Relaxed point defects in NaGa3Ag2Mg2S8 (P-4)

Each is one defect in a periodic cell, named by the atoms that it adds and removes. Nearby atoms may have rearranged, and its site needn't be the most stable one. Unless it was free, the lattice is the bulk crystal's, which may come from another functional.

One S vacancy (Ag8Ga12Mg8Na4S31, charge +2), relaxed in r2SCAN:
63
Lattice="-11.6551 0 0 0 -11.6551 0 -5.8275 -5.8275 10.4347" pbc="T T T"
Na -5.751 -5.845 0.083
Na -0.086 -5.699 0.069
Na -11.411 -11.433 0.326
S -1.781 -7.259 1.228
S -7.517 -1.452 1.235
S -4.097 -10.196 1.271
S -7.573 -7.386 1.309
S -9.955 -4.329 1.338
S -1.652 -1.421 1.251
S -4.123 -4.261 1.354
Ga -2.902 -11.672 2.541
Ag -5.766 -8.785 2.546
Ag -11.787 -2.987 2.542
Ga -8.764 -5.823 2.555
Ga -2.961 -5.811 2.561
Ag -5.844 -2.853 2.661
Ag -12.012 -8.399 2.92
Ga -8.403 -12.17 3.01
S -4.249 -12.918 3.903
S -13.188 -10.376 3.865
S -7.408 -10.381 3.857
S -10.065 -7.195 3.863
S -4.277 -7.165 3.859
S -13.229 -4.578 3.905
S -7.381 -4.556 3.854
S -10.13 -13.128 3.957
Mg -11.632 -11.637 5.238
Mg -2.921 -8.762 5.204
Mg -11.662 -5.897 5.209
Mg -5.815 -5.853 5.19
Mg -2.907 -2.92 5.165
Mg -5.779 -11.621 5.281
Mg -8.751 -8.765 5.276
Mg -8.751 -3.091 5.29
S -7.17 -13.256 6.471
S -12.954 -13.222 6.499
S -12.977 -7.435 6.549
S -7.116 -7.405 6.517
S -4.519 -4.257 6.495
S -10.349 -10.098 6.565
S -4.497 -10.055 6.602
S -10.346 -4.394 6.583
Ag -14.66 -5.922 7.722
Ga -11.615 -14.591 7.758
Ga -5.872 -14.613 7.764
Ag -8.724 -11.682 7.792
Ag -14.539 -11.683 7.854
Ga -11.657 -8.754 7.881
Ga -5.832 -8.696 7.896
Ag -8.659 -5.882 7.879
S -13.241 -15.708 8.983
S -10.184 -13.397 9.071
S -16.193 -13.246 9.094
S -7.356 -9.915 9.083
S -10.223 -7.508 9.146
S -7.206 -15.824 9.171
S -13.123 -9.992 9.161
S -16.047 -7.474 9.226
Ga -14.286 -13.98 9.865
Na -11.704 -17.351 10.348
Ga -8.739 -14.604 10.371
Ga -14.598 -8.787 10.405
Ga -8.746 -8.697 10.421

One S vacancy (Ag8Ga12Mg8Na4S31, charge -2), loosely relaxed in r2SCAN:
63
Lattice="-11.6551 0 0 0 -11.6551 0 -5.8275 -5.8275 10.4347" pbc="T T T"
Ga -2.897 -8.753 0.031
Na -0.031 -5.876 0.005
Na -5.984 -11.64 0.065
Ga -9.149 -8.686 0.078
Ga -8.788 -2.852 0.066
Na -11.283 -11.371 0.36
S -7.507 -7.202 1.183
S -1.647 -1.41 1.233
S -4.149 -10.192 1.31
S -9.978 -4.36 1.317
S -4.141 -4.269 1.32
S -1.724 -7.334 1.366
S -7.74 -1.392 1.422
Ag -10.296 -9.36 2.255
Ga -8.681 -5.842 2.523
Ga -2.949 -5.825 2.528
Ga -2.887 -11.647 2.567
Ag -5.976 -8.727 2.578
Ag -11.698 -2.883 2.632
Ag -5.948 -2.798 2.591
Ga -9.186 -11.57 2.75
S -13.155 -10.344 3.803
S -10.061 -7.233 3.772
S -4.304 -7.134 3.843
S -4.232 -12.969 3.89
S -7.376 -10.406 3.941
S -13.252 -4.549 3.886
S -7.399 -4.536 3.904
S -10.15 -13.212 4.157
Mg -2.891 -8.754 5.087
Mg -11.657 -5.928 5.112
Mg -11.681 -11.693 5.202
Mg -5.81 -11.667 5.238
Mg -8.712 -8.793 5.186
Mg -5.836 -5.848 5.207
Mg -14.578 -2.936 5.242
Mg -8.78 -3.095 5.358
S -7.175 -13.266 6.5
S -10.391 -10.072 6.54
S -4.527 -9.993 6.488
S -13.003 -7.402 6.501
S -4.559 -4.274 6.532
S -12.978 -13.251 6.555
S -7.173 -7.371 6.551
S -10.432 -4.443 6.604
Ag -14.457 -11.483 7.696
Ga -5.822 -14.508 7.848
Ag -8.746 -11.651 7.758
Ga -11.737 -14.668 7.893
Ga -11.674 -8.695 7.852
Ga -5.831 -8.686 7.859
Ag -14.542 -5.796 7.854
Ag -8.659 -5.767 7.914
S -16.018 -13.139 8.849
S -10.134 -13.45 9.046
S -7.318 -9.937 9.103
S -10.211 -7.484 9.148
S -7.182 -15.784 9.227
S -13.261 -15.707 9.198
S -13.141 -9.861 9.164
S -16.066 -7.464 9.174
Na -11.561 -11.636 10.308
Ga -8.731 -8.696 10.421

One S vacancy (Ag8Ga12Mg8Na4S31, charge +1, atomic moments summing to 0.6 μB), loosely relaxed in r2SCAN:
63
Lattice="-11.6551 0 0 0 -11.6551 0 -5.8275 -5.8275 10.4347" pbc="T T T"
Ga -2.921 -2.881 0
Na -5.839 -5.9 0.138
Na -0.034 -5.711 0.058
Na -11.364 -11.357 0.312
S -1.802 -7.241 1.197
S -7.52 -1.415 1.19
S -1.647 -1.401 1.234
S -4.115 -10.192 1.3
S -7.609 -7.469 1.445
S -9.917 -4.33 1.354
S -4.153 -4.269 1.353
Ga -2.897 -11.666 2.544
Ag -11.781 -2.979 2.515
Ag -5.758 -8.763 2.597
Ga -8.71 -5.851 2.568
Ga -2.974 -5.817 2.558
Ag -5.893 -2.807 2.664
Ag -12.007 -8.373 2.879
Ga -8.375 -12.175 2.996
S -10.119 -13.116 3.936
S -4.25 -12.92 3.899
S -13.17 -10.362 3.855
S -7.389 -10.406 3.89
S -10.09 -7.173 3.886
S -4.247 -7.159 3.908
S -13.229 -4.576 3.876
S -7.381 -4.529 3.885
Mg -11.621 -11.637 5.228
Mg -14.568 -8.782 5.229
Mg -8.763 -8.765 5.247
Mg -11.682 -5.887 5.215
Mg -5.823 -5.849 5.199
Mg -2.927 -2.948 5.158
Mg -5.776 -11.649 5.318
Mg -8.762 -3.074 5.298
S -12.927 -13.272 6.4
S -7.181 -13.267 6.484
S -7.116 -7.432 6.504
S -4.544 -4.258 6.497
S -10.344 -10.095 6.566
S -4.487 -10.083 6.627
S -12.984 -7.432 6.551
S -10.339 -4.402 6.56
Ga -11.645 -14.632 7.753
Ga -5.891 -14.621 7.813
Ag -8.736 -11.703 7.806
Ag -14.642 -5.883 7.752
Ag -14.527 -11.741 7.856
Ga -11.656 -8.743 7.881
Ga -5.839 -8.715 7.901
Ag -8.678 -5.92 7.859
S -13.238 -15.704 8.977
S -10.218 -13.399 9.074
S -7.36 -9.93 9.101
S -7.28 -15.868 9.161
S -16.265 -13.38 9.186
S -13.113 -9.965 9.158
S -16.067 -7.47 9.219
S -10.213 -7.516 9.152
Ga -14.035 -13.648 9.642
Na -11.685 -17.319 10.299
Ga -8.771 -14.61 10.361
Ga -14.6 -8.783 10.389

One S vacancy (Ag8Ga12Mg8Na4S31, charge -1, atomic moments summing to 0.6 μB), relaxed in r2SCAN:
63
Lattice="-11.6551 0 0 0 -11.6551 0 -5.8275 -5.8275 10.4347" pbc="T T T"
Ga -2.903 -8.748 0.043
Na -0.053 -5.852 0.011
Ga -8.801 -2.864 0.045
Na -5.918 -11.669 0.062
Ga -8.955 -8.706 0.079
Na -11.353 -11.407 0.344
S -7.494 -7.221 1.221
S -1.665 -1.421 1.237
S -4.148 -10.188 1.325
S -9.982 -4.355 1.322
S -4.142 -4.278 1.316
S -1.716 -7.341 1.37
S -7.701 -1.402 1.393
Ag -10.254 -9.36 2.212
Ga -8.707 -5.833 2.541
Ga -2.947 -5.832 2.526
Ga -2.876 -11.641 2.57
Ag -5.932 -8.747 2.598
Ag -11.71 -2.89 2.625
Ag -5.917 -2.825 2.613
Ga -9.041 -11.576 2.663
S -13.122 -10.328 3.78
S -10.081 -7.241 3.767
S -4.237 -12.949 3.891
S -7.422 -10.382 3.935
S -4.302 -7.126 3.857
S -13.256 -4.542 3.879
S -7.419 -4.519 3.904
S -10.156 -13.089 4.056
Mg -2.884 -8.756 5.086
Mg -11.672 -5.916 5.116
Mg -11.716 -11.678 5.232
Mg -5.825 -11.661 5.23
Mg -8.729 -8.759 5.238
Mg -5.84 -5.83 5.207
Mg -2.929 -2.933 5.224
Mg -8.789 -3.003 5.305
S -7.157 -13.253 6.53
S -10.401 -10.076 6.545
S -4.529 -10.01 6.497
S -13.004 -7.399 6.505
S -4.552 -4.265 6.536
S -12.999 -13.25 6.575
S -7.166 -7.36 6.553
S -10.432 -4.379 6.56
Ag -14.539 -11.542 7.745
Ag -8.763 -11.653 7.768
Ag -14.568 -5.817 7.83
Ga -11.728 -14.647 7.892
Ga -5.834 -14.549 7.871
Ga -11.69 -8.704 7.856
Ga -5.835 -8.688 7.861
Ag -8.699 -5.756 7.875
S -16.016 -13.245 8.994
S -10.148 -13.444 9.062
S -7.325 -9.935 9.093
S -10.205 -7.495 9.121
S -13.233 -15.76 9.202
S -7.216 -15.799 9.228
S -13.165 -9.88 9.159
S -16.073 -7.462 9.18
Na -11.57 -11.63 10.312
Ga -8.74 -8.702 10.414

One Na vacancy (Ag8Ga12Mg8Na3S32, charge -1), relaxed in r2SCAN:
63
Lattice="-11.6551 0 0 0 -11.6551 0 -5.8275 -5.8275 10.4347" pbc="T T T"
Na -5.823 -11.652 0.01
Ga -8.793 -8.803 0.01
Ga -2.865 -2.847 0.012
S -10.04 -10.313 1.167
S -1.613 -1.333 1.16
S -4.112 -10.158 1.327
S -7.563 -7.336 1.299
S -1.691 -7.308 1.318
S -9.961 -4.337 1.329
S -4.09 -4.312 1.306
S -7.541 -1.491 1.317
Ga -8.801 -11.651 2.525
Ga -2.855 -11.663 2.527
Ag -11.595 -8.825 2.531
Ag -11.728 -2.825 2.536
Ag -5.845 -8.75 2.617
Ga -8.756 -5.838 2.566
Ga -2.9 -5.818 2.565
Ag -5.824 -2.901 2.618
S -10.094 -12.968 3.9
S -4.223 -12.943 3.882
S -7.434 -10.368 3.88
S -13.216 -10.344 3.899
S -10.102 -7.154 3.882
S -4.256 -7.121 3.883
S -13.207 -4.503 3.881
S -7.397 -4.535 3.883
Mg -14.568 -14.57 5.223
Mg -11.657 -11.658 5.21
Mg -5.829 -11.656 5.214
Mg -8.742 -8.744 5.225
Mg -2.916 -8.742 5.209
Mg -11.656 -5.829 5.213
Mg -5.829 -5.83 5.218
Mg -8.738 -2.916 5.209
S -12.947 -13.228 6.548
S -10.369 -10.084 6.545
S -4.547 -10.048 6.549
S -12.98 -7.38 6.549
S -7.139 -7.388 6.534
S -10.335 -4.274 6.547
S -4.522 -4.266 6.531
S -7.115 -13.258 6.553
Ag -8.735 -11.661 7.787
Ag -14.582 -11.643 7.78
Ga -11.646 -14.584 7.871
Ga -5.838 -14.631 7.91
Ga -11.669 -8.728 7.869
Ga -5.823 -8.681 7.912
Ag -14.66 -5.895 7.868
Ag -8.656 -5.756 7.872
S -13.144 -15.792 9.107
S -15.988 -13.369 9.1
S -10.141 -13.391 9.127
S -13.171 -9.921 9.129
S -7.325 -9.941 9.109
S -10.17 -7.519 9.102
S -7.163 -15.879 9.273
S -16.148 -7.434 9.267
Ga -8.675 -14.622 10.416
Na -11.65 -11.653 10.432
Na -5.819 -11.65 10.411
Ga -14.636 -8.688 10.415

One Mg vacancy (Ag8Ga12Mg7Na4S32, charge -2), relaxed in r2SCAN:
63
Lattice="-11.6551 0 0 0 -11.6551 0 -5.8275 -5.8275 10.4347" pbc="T T T"
Na -5.834 -11.643 0.036
Ga -8.744 -8.744 0.025
Ga -2.912 -8.74 0.001
Na -11.635 -5.828 0.013
Ga -8.745 -2.914 -0.001
S -9.942 -10.203 1.298
S -4.115 -10.155 1.334
S -7.545 -7.277 1.289
S -1.698 -7.316 1.319
S -9.946 -4.331 1.32
S -4.115 -4.345 1.321
S -7.541 -1.491 1.311
S -1.708 -1.479 1.314
Ga -2.908 -11.651 2.587
Ga -8.685 -11.629 2.628
Ga -8.801 -5.856 2.628
Ga -2.915 -5.837 2.584
Ag -11.654 -2.915 2.625
Ag -5.844 -2.912 2.617
Ag -5.919 -8.769 2.659
Ag -11.585 -8.708 2.672
S -10.086 -12.967 3.902
S -4.249 -12.963 3.905
S -13.21 -10.357 3.893
S -7.403 -10.363 3.907
S -10.071 -7.126 3.912
S -4.267 -7.131 3.888
S -13.231 -4.53 3.908
S -7.394 -4.519 3.898
Mg -5.858 -11.624 5.177
Mg -2.913 -8.745 5.217
Mg -11.622 -5.87 5.18
Mg -14.567 -2.918 5.217
Mg -8.741 -2.918 5.22
Mg -11.617 -11.627 5.257
Mg -5.864 -5.863 5.25
S -12.958 -13.234 6.53
S -7.131 -13.212 6.544
S -10.366 -10.074 6.529
S -4.524 -10.088 6.532
S -12.968 -7.396 6.538
S -7.127 -7.411 6.517
S -10.359 -4.272 6.544
S -4.532 -4.249 6.523
Ag -8.72 -5.914 7.744
Ag -14.571 -11.646 7.788
Ag -8.779 -11.583 7.752
Ga -11.632 -8.8 7.813
Ga -5.862 -8.684 7.806
Ag -14.581 -5.834 7.786
Ga -11.653 -14.577 7.854
Ga -5.838 -14.567 7.85
S -13.142 -15.778 9.118
S -7.327 -15.779 9.105
S -16 -13.37 9.111
S -10.164 -13.364 9.109
S -13.155 -9.948 9.119
S -7.286 -9.94 9.139
S -15.991 -7.541 9.113
S -10.208 -7.54 9.145
Na -11.648 -11.642 10.409
Ga -8.743 -8.74 10.41
Na -5.829 -5.836 10.402

One Mg vacancy (Ag8Ga12Mg7Na4S32, charge -1, atomic moments summing to 0.7 μB), relaxed in r2SCAN:
63
Lattice="-11.6551 0 0 0 -11.6551 0 -5.8275 -5.8275 10.4347" pbc="T T T"
Na -5.839 -11.652 0.032
Ga -8.742 -8.736 0.022
Ga -2.91 -8.747 0.003
Na -11.651 -5.835 0.018
S -9.944 -10.178 1.329
S -4.118 -10.163 1.336
S -7.532 -7.283 1.294
S -1.696 -7.333 1.347
S -9.953 -4.328 1.306
S -4.119 -4.349 1.314
S -7.544 -1.494 1.318
S -1.707 -1.485 1.308
Ga -2.908 -11.667 2.586
Ga -8.691 -11.638 2.632
Ag -5.895 -8.778 2.633
Ga -8.791 -5.838 2.596
Ga -2.921 -5.827 2.589
Ag -11.648 -2.908 2.622
Ag -5.843 -2.915 2.616
Ag -11.586 -8.712 2.694
S -10.083 -12.961 3.911
S -4.254 -12.963 3.904
S -13.21 -10.361 3.887
S -7.389 -10.347 3.886
S -10.066 -7.124 3.884
S -4.276 -7.134 3.881
S -13.229 -4.523 3.901
S -7.405 -4.52 3.898
Mg -8.746 -14.573 5.228
Mg -5.857 -11.626 5.181
Mg -2.916 -8.743 5.21
Mg -11.628 -5.864 5.171
Mg -5.866 -5.859 5.245
Mg -14.568 -2.919 5.218
Mg -11.625 -11.634 5.263
S -12.963 -13.235 6.537
S -10.355 -10.087 6.549
S -4.528 -10.081 6.528
S -12.962 -7.398 6.525
S -7.14 -7.399 6.542
S -4.535 -4.253 6.524
S -7.133 -13.209 6.555
S -10.358 -4.283 6.551
Ag -14.572 -11.639 7.785
Ag -8.779 -11.597 7.766
Ga -11.64 -8.79 7.814
Ga -5.85 -8.69 7.815
Ag -8.715 -5.901 7.768
Ag -14.574 -5.831 7.771
Ga -11.664 -14.585 7.852
Ga -5.827 -14.565 7.852
S -13.147 -15.781 9.125
S -7.323 -15.787 9.102
S -16 -13.363 9.115
S -10.158 -13.37 9.099
S -13.154 -9.942 9.115
S -7.292 -9.947 9.126
S -15.993 -7.527 9.109
S -10.199 -7.536 9.132
Na -11.647 -11.644 10.396
Ga -14.576 -8.736 10.426
Ga -8.744 -8.744 10.411
Na -17.474 -5.829 10.424

One Ga vacancy (Ag8Ga11Mg8Na4S32, charge -3), relaxed in r2SCAN:
63
Lattice="-11.6551 0 0 0 -11.6551 0 -5.8275 -5.8275 10.4347" pbc="T T T"
Na -11.575 -11.564 0.024
Ga -2.917 -8.744 0.008
Na -5.903 -5.919 0.033
Ga -2.917 -2.914 0
S -9.849 -10.187 1.319
S -7.645 -7.284 1.316
S -4.118 -4.374 1.293
S -9.951 -4.308 1.336
S -7.537 -1.51 1.33
S -1.712 -1.449 1.286
S -4.15 -10.155 1.359
S -1.684 -7.324 1.351
Ag -11.507 -8.83 2.547
Ga -8.844 -11.644 2.557
Ga -2.925 -11.641 2.59
Ag -6.004 -8.659 2.555
Ga -8.647 -5.834 2.559
Ga -2.907 -5.845 2.59
Ag -11.677 -2.901 2.611
Ag -5.824 -2.92 2.609
S -10.099 -13.006 3.938
S -4.237 -12.98 3.914
S -7.39 -10.412 3.927
S -13.228 -10.338 3.9
S -10.091 -7.075 3.924
S -4.259 -7.147 3.898
S -13.248 -4.508 3.915
S -7.38 -4.48 3.938
Mg -8.742 -8.743 5.113
Mg -11.643 -11.651 5.2
Mg -5.826 -11.676 5.232
Mg -2.919 -8.746 5.215
Mg -11.661 -5.819 5.228
Mg -5.839 -5.835 5.203
Mg -8.741 -2.918 5.22
Mg -14.567 -14.571 5.332
S -12.9 -13.211 6.516
S -7.175 -13.216 6.505
S -10.34 -10.064 6.522
S -4.518 -10.087 6.532
S -12.974 -7.403 6.529
S -7.149 -7.419 6.524
S -10.314 -4.274 6.496
S -4.587 -4.267 6.512
Ag -8.735 -11.644 7.801
Ga -11.678 -8.753 7.849
Ag -8.754 -5.839 7.803
Ag -14.473 -5.674 7.849
Ga -11.663 -14.664 7.881
Ga -5.816 -14.477 7.891
Ag -14.688 -11.828 7.85
Ga -5.815 -8.736 7.851
S -7.346 -15.78 9.109
S -13.122 -15.677 9.105
S -16.011 -13.483 9.135
S -10.141 -13.36 9.107
S -13.158 -9.978 9.083
S -15.985 -7.514 9.08
S -10.207 -7.538 9.144
S -7.282 -9.949 9.151
Na -11.75 -17.406 10.406
Na -17.385 -11.734 10.407
Ga -14.568 -8.743 10.431

One Ga vacancy (Ag8Ga11Mg8Na4S32, charge -2, atomic moments summing to 0.7 μB), loosely relaxed in r2SCAN:
63
Lattice="-11.6551 0 0 0 -11.6551 0 -5.8275 -5.8275 10.4347" pbc="T T T"
Ga -8.742 -2.916 0.005
Ga -2.915 -2.914 0.005
Na -11.538 -11.529 0.072
Na -5.954 -5.961 0.101
S -4.157 -10.154 1.325
S -1.663 -7.316 1.316
S -4.126 -4.381 1.285
S -9.958 -4.339 1.32
S -7.532 -1.485 1.317
S -1.701 -1.443 1.278
S -9.789 -10.103 1.358
S -7.72 -7.392 1.36
Ga -8.797 -11.628 2.58
Ga -2.935 -11.643 2.564
Ag -11.534 -8.846 2.588
Ag -5.964 -8.64 2.582
Ga -8.698 -5.855 2.581
Ga -2.89 -5.84 2.564
Ag -11.668 -2.902 2.598
Ag -5.827 -2.922 2.595
S -10.086 -12.993 3.921
S -4.247 -12.972 3.896
S -7.37 -10.394 3.944
S -13.241 -10.336 3.884
S -4.242 -7.148 3.879
S -13.236 -4.51 3.9
S -7.399 -4.495 3.916
S -10.117 -7.087 3.951
Mg -8.74 -14.571 5.232
Mg -5.813 -11.676 5.244
Mg -11.637 -11.633 5.181
Mg -8.743 -8.741 5.153
Mg -2.919 -8.747 5.22
Mg -5.848 -5.854 5.177
Mg -14.568 -14.569 5.277
Mg -11.678 -5.811 5.252
S -12.924 -13.184 6.49
S -7.151 -13.222 6.535
S -10.343 -10.071 6.537
S -7.146 -7.41 6.538
S -10.337 -4.258 6.531
S -4.566 -4.294 6.48
S -4.52 -10.079 6.552
S -12.973 -7.416 6.552
Ag -14.709 -11.801 7.831
Ag -8.735 -11.641 7.821
Ag -8.758 -5.84 7.822
Ag -14.449 -5.699 7.807
Ga -11.693 -14.602 7.857
Ga -5.794 -14.535 7.859
Ga -11.67 -8.767 7.88
Ga -5.819 -8.723 7.876
S -7.324 -15.781 9.115
S -13.23 -15.599 9.072
S -15.895 -13.579 9.087
S -10.174 -13.35 9.117
S -13.155 -9.995 9.115
S -15.986 -7.5 9.106
S -7.272 -9.956 9.165
S -10.215 -7.531 9.163
Na -17.331 -11.79 10.329
Na -11.79 -17.352 10.354
Ga -8.744 -14.562 10.429

One interstitial S atom (Ag8Ga12Mg8Na4S33, charge -2), loosely relaxed in r2SCAN:
65
Lattice="-11.6551 0 0 0 -11.6551 0 -5.8275 -5.8275 10.4347" pbc="T T T"
Ga -2.889 -8.775 0.041
Na -11.59 -5.892 0.021
Na -11.57 -11.653 0.111
Na -5.898 -6.236 0.144
Ga -8.681 -2.963 0.1
Ga -8.732 -8.54 0.306
S -4.088 -10.381 1.203
S -1.713 -1.545 1.233
S -7.463 -1.38 1.242
S -4.19 -4.416 1.268
S -1.681 -7.338 1.386
S -10.058 -4.225 1.405
S -9.964 -10.095 1.457
S -7.811 -7.053 1.803
Ag -5.782 -8.826 2.48
Ga -2.9 -11.77 2.552
Ga -8.671 -11.607 2.586
Ga -2.912 -5.808 2.581
Ag -5.747 -2.809 2.61
Ag -11.739 -2.803 2.701
Ag -11.604 -8.588 2.822
Ga -8.996 -5.567 2.914
S -13.212 -10.401 3.807
S -4.306 -7.147 3.845
S -10.017 -12.917 3.884
S -7.328 -10.342 3.932
S -13.218 -4.532 3.873
S -4.091 -13.077 4.004
S -7.409 -4.32 3.957
S -10.268 -6.931 4.237
Mg -2.963 -8.841 5.087
Mg -5.945 -5.852 5.126
Mg -5.701 -11.7 5.162
Mg -11.602 -11.598 5.172
Mg -8.765 -8.674 5.159
Mg -8.617 -14.374 5.328
Mg -14.306 -14.787 5.648
Mg -11.86 -5.635 5.657
S -10.267 -10.1 6.513
S -4.514 -10.1 6.544
S -13.019 -7.715 6.484
S -4.709 -4.321 6.484
S -6.97 -13.129 6.622
S -12.82 -13.017 6.636
S -7.147 -7.421 6.554
S -10.11 -4.09 6.56
S -13.182 -4.566 7.426
Ag -14.969 -6.198 7.733
Ag -8.648 -11.591 7.761
Ag -8.747 -5.806 7.824
Ga -5.8 -14.614 7.912
Ag -14.539 -11.58 7.854
Ga -11.668 -8.881 7.86
Ga -5.863 -8.798 7.854
Ga -11.642 -14.559 7.958
S -15.89 -13.416 9.128
S -9.912 -13.293 9.071
S -10.225 -7.566 9.089
S -7.228 -15.811 9.203
S -7.294 -9.985 9.17
S -13.051 -10.056 9.303
S -16.081 -7.68 9.251
Na -12.047 -5.713 9.775
S -12.454 -14.81 10.223
Ga -8.812 -8.79 10.413

One interstitial S atom (Ag8Ga12Mg8Na4S33, charge -1, atomic moments summing to 0.7 μB), loosely relaxed in r2SCAN:
65
Lattice="-11.6551 0 0 0 -11.6551 0 -5.8275 -5.8275 10.4347" pbc="T T T"
Na -11.594 -5.898 0.017
Ga -2.961 -2.965 0.011
Na -11.596 -11.668 0.092
Ga -2.878 -8.756 0.077
Na -5.896 -6.141 0.121
Ga -8.7 -2.955 0.108
Ga -8.825 -8.555 0.258
S -4.121 -10.336 1.233
S -4.165 -4.409 1.307
S -1.724 -1.525 1.271
S -7.468 -1.397 1.265
S -9.986 -10.116 1.435
S -1.674 -7.319 1.413
S -10.048 -4.259 1.416
S -7.795 -7.092 1.696
Ag -5.871 -8.769 2.313
Ga -2.922 -11.754 2.588
Ga -8.678 -11.609 2.586
Ga -2.909 -5.807 2.634
Ag -5.735 -2.801 2.617
Ag -11.759 -2.856 2.708
Ag -11.588 -8.598 2.817
Ga -8.957 -5.607 2.9
S -13.223 -10.378 3.815
S -4.327 -7.174 3.831
S -10.035 -12.924 3.863
S -7.335 -10.325 3.909
S -7.373 -4.366 3.936
S -4.109 -13.066 4.036
S -13.235 -4.526 3.976
S -10.238 -6.944 4.225
Mg -11.599 -11.583 5.144
Mg -2.974 -8.827 5.097
Mg -5.924 -5.878 5.148
Mg -8.604 -14.388 5.249
Mg -5.732 -11.684 5.172
Mg -8.762 -8.693 5.19
Mg -14.352 -14.741 5.691
Mg -11.821 -5.619 5.688
S -10.286 -10.105 6.527
S -4.522 -10.094 6.547
S -12.988 -7.67 6.468
S -4.685 -4.36 6.528
S -10.084 -4.092 6.545
S -6.999 -13.156 6.601
S -12.803 -13.016 6.619
S -7.149 -7.424 6.57
Ag -14.902 -6.297 7.596
S -13.189 -4.537 7.619
Ag -14.533 -11.57 7.834
Ag -8.634 -11.584 7.759
Ag -8.729 -5.815 7.847
Ga -5.831 -14.63 7.904
Ga -11.509 -14.47 7.865
Ga -11.658 -8.867 7.88
Ga -5.865 -8.798 7.869
S -15.915 -13.403 9.077
S -9.922 -13.264 9.113
S -10.192 -7.581 9.095
S -7.256 -15.803 9.218
S -7.288 -9.987 9.187
S -16.069 -7.661 9.236
S -13.075 -10.03 9.283
Na -11.942 -5.771 9.89
S -12.552 -14.885 10.084

One interstitial Ag atom (Ag9Ga12Mg8Na4S32, charge +1), relaxed in r2SCAN:
65
Lattice="-11.6551 0 0 0 -11.6551 0 -5.8275 -5.8275 10.4347" pbc="T T T"
S -4.041 -10.402 1.088
S -7.673 -7.09 1.068
S -9.945 -10.137 1.338
S -1.752 -7.36 1.315
S -10.077 -4.328 1.265
S -4.095 -4.331 1.341
S -7.614 -1.522 1.348
S -1.647 -1.52 1.26
Ga -2.858 -11.755 2.545
Ga -8.862 -5.754 2.539
Ga -8.852 -11.736 2.595
Ag -11.692 -8.747 2.629
Ga -2.847 -5.773 2.578
Ag -11.684 -2.914 2.616
Ag -5.856 -2.931 2.599
Ag -4.545 -8.752 2.664
Ag -7.246 -8.75 2.655
S -7.467 -4.513 3.845
S -10.192 -12.994 3.914
S -4.244 -13.002 3.852
S -13.266 -10.362 3.874
S -10.094 -7.153 3.877
S -13.165 -4.511 3.902
S -7.569 -10.542 4.109
S -4.121 -6.963 4.097
Mg -11.726 -11.665 5.23
Mg -5.751 -11.72 5.234
Mg -11.648 -5.853 5.226
Mg -5.95 -5.798 5.214
Mg -8.795 -2.922 5.202
Mg -2.913 -2.945 5.202
Mg -14.503 -8.757 5.324
Mg -8.858 -8.758 5.342
S -13.003 -13.239 6.547
S -7.163 -13.239 6.483
S -4.54 -10.078 6.519
S -7.171 -7.418 6.516
S -10.37 -4.276 6.541
S -4.56 -4.273 6.477
S -10.444 -10.128 6.593
S -12.937 -7.379 6.595
Ga -11.685 -14.588 7.834
Ga -5.861 -14.587 7.77
Ag -8.767 -11.695 7.767
Ag -14.587 -11.639 7.776
Ga -5.858 -8.748 7.844
Ag -8.784 -5.865 7.776
Ag -14.623 -5.818 7.771
Ga -11.688 -8.751 7.917
S -7.29 -15.818 9.043
S -16.075 -13.355 9.032
S -13.185 -15.778 9.097
S -10.188 -13.398 9.097
S -13.192 -9.951 9.146
S -7.344 -9.976 9.07
S -16.038 -7.524 9.085
S -10.187 -7.547 9.143
Ga -14.66 -14.561 10.316
Ga -8.706 -14.605 10.322
Na -17.459 -17.447 10.432
Na -5.902 -11.701 10.394
Na -11.553 -11.588 10.352
Ga -8.728 -8.758 10.413
Ga -14.647 -8.745 10.421
Na -11.811 -5.913 10.371

One interstitial Mg atom (Ag8Ga12Mg9Na4S32, charge +2), relaxed in r2SCAN:
65
Lattice="-11.6551 0 0 0 -11.6551 0 -5.8275 -5.8275 10.4347" pbc="T T T"
Na -0.025 -11.652 0.009
Na -5.824 -5.892 0.085
Ga -8.746 -2.928 0.074
S -1.703 -7.267 1.243
S -4.106 -4.335 1.247
S -1.755 -1.486 1.24
S -9.899 -10.186 1.326
S -4.148 -10.202 1.26
S -7.46 -1.484 1.311
S -7.634 -7.332 1.36
S -10.014 -4.332 1.37
Ga -2.952 -11.681 2.532
Ag -11.84 -8.839 2.471
Ga -2.913 -5.812 2.528
Ga -8.709 -11.823 2.634
Ag -11.791 -2.899 2.593
Ag -5.749 -2.922 2.588
Ag -5.769 -8.864 2.667
Ga -8.772 -5.681 2.67
Mg -8.796 -8.757 2.882
S -4.269 -7.133 3.816
S -10.128 -13.042 3.874
S -4.273 -12.945 3.89
S -13.258 -10.389 3.855
S -13.253 -4.545 3.893
S -7.348 -4.459 3.899
S -7.514 -10.361 4.049
S -10.002 -7.129 4.088
Mg -2.937 -8.747 5.149
Mg -8.751 -14.581 5.249
Mg -11.733 -11.743 5.151
Mg -5.746 -5.777 5.161
Mg -2.933 -2.914 5.196
Mg -5.778 -11.656 5.271
Mg -11.767 -5.839 5.278
Mg -8.875 -8.578 6.108
S -13.001 -13.25 6.542
S -7.139 -13.219 6.52
S -4.492 -10.059 6.536
S -13.03 -7.455 6.547
S -10.387 -4.276 6.514
S -4.501 -4.248 6.549
S -10.526 -10.228 6.585
S -6.964 -7.264 6.618
Ag -8.68 -5.698 7.746
Ga -11.663 -14.569 7.831
Ga -5.847 -14.575 7.821
Ag -8.795 -11.731 7.764
Ag -14.552 -11.631 7.78
Ag -14.59 -5.843 7.797
Ga -11.796 -8.838 7.884
Ga -5.724 -8.701 7.893
S -10.113 -7.612 8.869
S -7.333 -9.93 8.965
S -13.108 -15.821 9.113
S -7.29 -15.75 9.144
S -10.212 -13.37 9.118
S -16.032 -13.329 9.079
S -13.176 -10.019 9.238
S -15.959 -7.516 9.209
Ga -14.584 -14.574 10.232
Ga -8.743 -8.756 10.336
Na -11.555 -5.936 10.296
Ga -8.764 -14.561 10.414
Na -5.851 -11.58 10.351
